Relaxed structures from a DFT study of MoBr2 adsorbed on Si-terminated tetragonal MoSi2(112) precovered with 12.1 O per nm²

They can include metastable forms and reference structures, such as a clean host or a free molecule. Learned potentials proposed many of the starting structures, and made any amorphous part.

A slab (Br2Mo25O15Si60), relaxed in rev-vdW-DF2 with the first 48 atoms held:
102
Lattice="12.8556 0 0 -3.222 9.6417 0 0 0 25" pbc="T T F"
Si 3.178 3.18 6
Si 9.606 3.18 6
Si -0.039 6.394 6
Si 6.389 6.394 6
Si 3.172 9.608 6
Si 9.6 9.608 6
Si 5.609 2.397 6.673
Si 12.036 2.397 6.673
Si 2.392 5.611 6.673
Si 8.82 5.611 6.673
Si -0.825 8.825 6.673
Si 5.603 8.825 6.673
Mo 1.581 1.583 7.321
Mo 8.009 1.583 7.321
Mo 4.793 4.797 7.321
Mo 11.22 4.797 7.321
Mo 1.576 8.011 7.321
Mo 8.004 8.011 7.321
Si 3.982 0.769 7.968
Si 10.41 0.769 7.968
Si 0.765 3.983 7.968
Si 7.193 3.983 7.968
Si 3.977 7.197 7.968
Si 10.404 7.197 7.968
Si 3.196 3.199 8.641
Si 9.624 3.199 8.641
Si -0.02 6.413 8.641
Si 6.407 6.413 8.641
Si 3.191 9.627 8.641
Si 9.619 9.627 8.641
Mo 5.597 2.385 9.289
Mo 12.024 2.385 9.289
Mo 2.38 5.599 9.289
Mo 8.808 5.599 9.289
Mo -0.836 8.813 9.289
Mo 5.591 8.813 9.289
Si 1.57 1.571 9.937
Si 7.997 1.571 9.937
Si 4.781 4.785 9.937
Si 11.209 4.785 9.937
Si 1.564 7.999 9.937
Si 7.992 7.999 9.937
Si 4 0.787 10.609
Si 10.428 0.787 10.609
Si 0.784 4.001 10.609
Si 7.212 4.001 10.609
Si 3.995 7.215 10.609
Si 10.423 7.215 10.609
Mo 3.198 3.207 11.205
Mo 9.621 3.182 11.185
Mo -0.022 6.408 11.199
Mo 6.406 6.404 11.203
Mo 9.617 9.615 11.201
Mo 6.4 0.006 11.314
Si 8.807 5.589 11.901
Si 5.537 2.501 12.049
Si 2.439 5.546 11.997
Si 5.587 8.773 11.986
Si 11.992 2.352 12.06
Si -0.919 8.796 12.164
Si 1.683 1.665 12.505
Si 8.177 1.668 12.543
Si -1.518 4.828 12.485
Si 8.107 8 12.473
Si 1.46 8.136 12.488
Si 4.932 5.004 12.657
Mo 0.854 3.949 13.122
Mo 10.441 0.667 13.196
Mo 3.959 0.766 13.246
Mo 7.285 4.031 13.176
Mo 10.381 7.097 13.151
Mo 3.764 7.377 13.226
Si 6.346 0.366 13.859
O 12.418 0.698 14.615
Si 10.243 2.599 14.647
Si 2.248 5.729 14.602
O 9.319 3.956 14.668
O 0.552 5.433 14.741
Si -2.815 8.895 14.666
O 4.092 2.524 14.814
O 6.567 9.046 14.806
Si 0.105 2.333 14.936
Si 5.768 2.968 14.935
Si -0.769 6.487 14.914
Si 5.479 7.868 14.916
Si 2.543 3.24 14.972
O 6.563 1.495 15.108
Si 9.659 5.624 15.136
Mo 2.367 8.172 15.26
Si -0.211 9.391 15.429
Si 6.854 5.221 15.484
O 0.282 7.732 15.567
O 11.534 2.858 15.652
O 2.921 4.689 15.722
O 5.97 6.567 15.762
O 1.472 2.343 15.923
O -1.794 9.216 15.919
O -1.781 5.76 16.041
O 8.327 5.697 16.115
O 6.08 3.933 16.256
Br 4.042 8.482 17.07
Br 4.102 0.466 17.299

A slab (Br2Mo25O15Si60), relaxed in rev-vdW-DF2 with the first 48 atoms held:
102
Lattice="12.8556 0 0 -3.222 9.6417 0 0 0 25" pbc="T T F"
Si 3.178 3.18 6
Si 9.606 3.18 6
Si -0.039 6.394 6
Si 6.389 6.394 6
Si 3.172 9.608 6
Si 9.6 9.608 6
Si 5.609 2.397 6.673
Si 12.036 2.397 6.673
Si 2.392 5.611 6.673
Si 8.82 5.611 6.673
Si -0.825 8.825 6.673
Si 5.603 8.825 6.673
Mo 1.581 1.583 7.321
Mo 8.009 1.583 7.321
Mo 4.793 4.797 7.321
Mo 11.22 4.797 7.321
Mo 1.576 8.011 7.321
Mo 8.004 8.011 7.321
Si 3.982 0.769 7.968
Si 10.41 0.769 7.968
Si 0.765 3.983 7.968
Si 7.193 3.983 7.968
Si 3.977 7.197 7.968
Si 10.404 7.197 7.968
Si 3.196 3.199 8.641
Si 9.624 3.199 8.641
Si -0.02 6.413 8.641
Si 6.407 6.413 8.641
Si 3.191 9.627 8.641
Si 9.619 9.627 8.641
Mo 5.597 2.385 9.289
Mo 12.024 2.385 9.289
Mo 2.38 5.599 9.289
Mo 8.808 5.599 9.289
Mo -0.836 8.813 9.289
Mo 5.591 8.813 9.289
Si 1.57 1.571 9.937
Si 7.997 1.571 9.937
Si 4.781 4.785 9.937
Si 11.209 4.785 9.937
Si 1.564 7.999 9.937
Si 7.992 7.999 9.937
Si 4 0.787 10.609
Si 10.428 0.787 10.609
Si 0.784 4.001 10.609
Si 7.212 4.001 10.609
Si 3.995 7.215 10.609
Si 10.423 7.215 10.609
Mo 3.187 3.211 11.199
Mo 9.612 3.177 11.228
Mo -0.017 6.411 11.211
Mo 6.396 6.413 11.183
Mo 9.618 9.618 11.215
Mo 3.18 9.599 11.273
Si 5.614 8.798 11.906
Si 5.517 2.447 11.99
Si 12.025 2.371 11.998
Si 8.761 5.597 11.999
Si 2.422 5.586 12.058
Si -0.851 8.815 12.105
Si 8.139 1.601 12.54
Si 1.705 1.675 12.539
Si -1.555 4.849 12.481
Si 4.871 4.925 12.526
Si 8.101 8.029 12.515
Si 1.547 8.061 12.591
Mo 0.804 3.979 13.117
Mo 7.19 3.992 13.122
Mo 10.392 7.154 13.111
Mo 10.452 0.717 13.197
Mo 4.007 7.333 13.23
Mo 4.042 0.784 13.273
Si 6.448 0.885 14.062
Si 5.859 8.739 14.446
O 12.29 0.753 14.612
Si 10.099 2.728 14.555
Si -2.834 9.001 14.56
O 9.081 4.031 14.746
Si 2.024 5.803 14.666
O 4.107 9.069 14.677
O 3.962 2.624 14.814
O 0.346 5.379 14.825
O 5.657 7.08 14.821
Si -0.025 2.399 14.911
Si 5.573 3.245 14.974
Si 2.399 3.292 14.983
Si 6.58 5.617 14.997
Si 9.444 5.749 15.02
Si -0.933 6.489 14.98
Mo 2.164 8.201 15.123
O 6.407 1.864 15.45
Si -0.217 9.388 15.451
O 11.395 2.977 15.562
O 2.759 4.735 15.718
O 7.984 6.134 15.74
O 0.103 7.703 15.661
O -1.839 9.372 15.812
O 1.304 2.427 15.937
O 5.698 4.566 15.991
O 10.778 5.853 16.049
Br 3.096 7.397 17.228
Br 4.013 0.517 17.323
